Relaxed surfaces of CdSnN2Ni6 (Fm-3m)

Miller indices refer to the conventional cell with roughly a = 7.7 Å. A slab's termination, or an adsorbate's site, needn't be the most stable one. Unless it was free, the lattice is the bulk crystal's, which may come from another functional.

A (100) slab (3 Cd, 6 N, 18 Ni and 3 Sn atoms), relaxed in r2SCAN with the first 14 atoms held:
30
Lattice="5.4225 0 0 0 5.4225 0 0 0 23.9657" pbc="T T F"
Sn 2.711 2.711 5.697
Cd 0 0 5.804
Ni 2.711 0 6.053
Ni 0 2.711 6.053
N 2.711 0 7.868
Ni 1.356 1.356 7.854
Ni 4.067 1.356 7.854
N 0 2.711 7.868
Ni 1.356 4.067 7.854
Ni 4.067 4.067 7.854
Sn 0 0 9.774
Ni 2.711 0 9.774
Ni 0 2.711 9.774
Cd 2.711 2.711 9.774
N 2.711 0 11.697
Ni 1.349 1.349 11.697
Ni 4.074 1.349 11.697
N 0 2.711 11.697
Ni 1.349 4.074 11.697
Ni 4.074 4.074 11.697
Ni 2.711 0 13.619
Ni 0 2.711 13.619
Sn 2.711 2.711 13.607
Cd 0 0 13.68
N 2.711 0 15.538
Ni 1.416 1.416 15.457
Ni 4.007 1.416 15.457
N 0 2.711 15.538
Ni 1.416 4.007 15.457
Ni 4.007 4.007 15.457

A (100) slab with H added as an adsorbate (6 Cd, 1 H, 12 N, 36 Ni and 6 Sn atoms), relaxed in r2SCAN with the first 32 atoms held:
61
Lattice="5.4225 5.4225 0 -5.4225 5.4225 0 0 0 23.9657" pbc="T T F"
N 0 2.711 5.933
N -2.711 5.423 5.933
N 2.711 5.423 5.933
N 0 8.134 5.933
Ni -1.415 1.415 6.013
Ni 1.415 1.415 6.013
Ni -4.008 4.008 6.013
Ni -1.415 4.008 6.013
Ni 1.415 4.008 6.013
Ni 4.008 4.008 6.013
Ni -1.415 6.837 6.013
Ni 1.415 6.837 6.013
Cd 0 0 7.795
Cd 0 5.423 7.795
Sn -2.711 2.711 7.859
Ni 0 2.711 7.852
Sn 2.711 2.711 7.859
Ni -2.711 5.423 7.852
Ni 2.711 5.423 7.852
Ni 0 8.134 7.852
Ni -1.356 1.356 9.774
Ni 1.356 1.356 9.774
N 0 2.711 9.774
Ni -4.067 4.067 9.774
Ni -1.356 4.067 9.774
Ni 1.356 4.067 9.774
Ni 4.067 4.067 9.774
N -2.711 5.423 9.774
N 2.711 5.423 9.774
Ni -1.356 6.778 9.774
Ni 1.356 6.778 9.774
N 0 8.134 9.774
Sn 0 0.01 11.705
Ni 0 2.71 11.694
Ni -2.711 5.421 11.694
Sn 0 5.411 11.705
Ni 2.711 5.421 11.694
Cd -2.711 8.132 11.713
Ni 0 8.133 11.685
Cd 2.711 8.132 11.713
N 0 2.712 13.601
Ni -1.368 4.059 13.641
Ni 1.368 4.059 13.641
N -2.712 5.422 13.606
N 2.712 5.422 13.606
Ni -4.055 6.786 13.642
Ni -1.341 6.762 13.598
Ni 1.341 6.762 13.598
Ni 4.055 6.786 13.642
N 0 8.132 13.6
Ni -1.34 9.502 13.597
Ni 1.34 9.502 13.597
Ni -2.713 5.422 15.417
Ni 2.713 5.422 15.417
Ni 0 8.128 15.417
Ni 0 2.717 15.473
Cd 0 0.026 15.684
Cd 0 5.391 15.69
Sn -2.709 2.709 15.772
Sn 2.709 2.709 15.772
H 0 2.73 16.961

A (100) slab with H added as an adsorbate (6 Cd, 1 H, 12 N, 36 Ni and 6 Sn atoms), relaxed in r2SCAN with the first 28 atoms held:
61
Lattice="5.4225 5.4225 0 -5.4225 5.4225 0 0 0 23.9657" pbc="T T F"
Sn -2.711 2.711 5.697
Sn 2.711 2.711 5.697
Cd 0 0 5.804
Cd 0 5.423 5.804
Ni 0 2.711 6.053
Ni -2.711 5.423 6.053
Ni 2.711 5.423 6.053
Ni 0 8.134 6.053
Ni -1.356 1.356 7.854
Ni 1.356 1.356 7.854
N 0 2.711 7.868
Ni -4.067 4.067 7.854
Ni -1.356 4.067 7.854
Ni 1.356 4.067 7.854
Ni 4.067 4.067 7.854
N -2.711 5.423 7.868
N 2.711 5.423 7.868
Ni -1.356 6.778 7.854
Ni 1.356 6.778 7.854
N 0 8.134 7.868
Sn 0 0 9.774
Cd -2.711 2.711 9.774
Ni 0 2.711 9.774
Cd 2.711 2.711 9.774
Ni -2.711 5.423 9.774
Sn 0 5.423 9.774
Ni 2.711 5.423 9.774
Ni 0 8.134 9.774
N 0 2.711 11.699
Ni -1.348 4.076 11.694
Ni 1.348 4.076 11.694
N -2.711 5.423 11.698
N 2.711 5.423 11.698
Ni -4.074 6.769 11.694
Ni -1.348 6.775 11.706
Ni 1.348 6.775 11.706
Ni 4.074 6.769 11.694
N 0 8.134 11.7
Ni -1.348 9.493 11.706
Ni 1.348 9.493 11.706
Ni 0 2.711 13.547
Sn -2.689 2.711 13.621
Sn 2.689 2.711 13.621
Ni -2.711 5.423 13.617
Ni 2.711 5.423 13.617
Ni 0 8.134 13.625
Cd 0 0.019 13.682
Cd 0 5.403 13.682
Ni -1.402 6.828 15.449
Ni 1.402 6.828 15.449
Ni -1.402 9.439 15.449
Ni 1.402 9.439 15.449
Ni -1.42 4.023 15.48
Ni 1.42 4.023 15.48
N -2.711 5.423 15.53
N 2.711 5.423 15.53
Ni -4.002 6.822 15.48
Ni 4.002 6.822 15.48
N 0 8.134 15.536
N 0 2.711 15.942
H 0 2.711 16.97
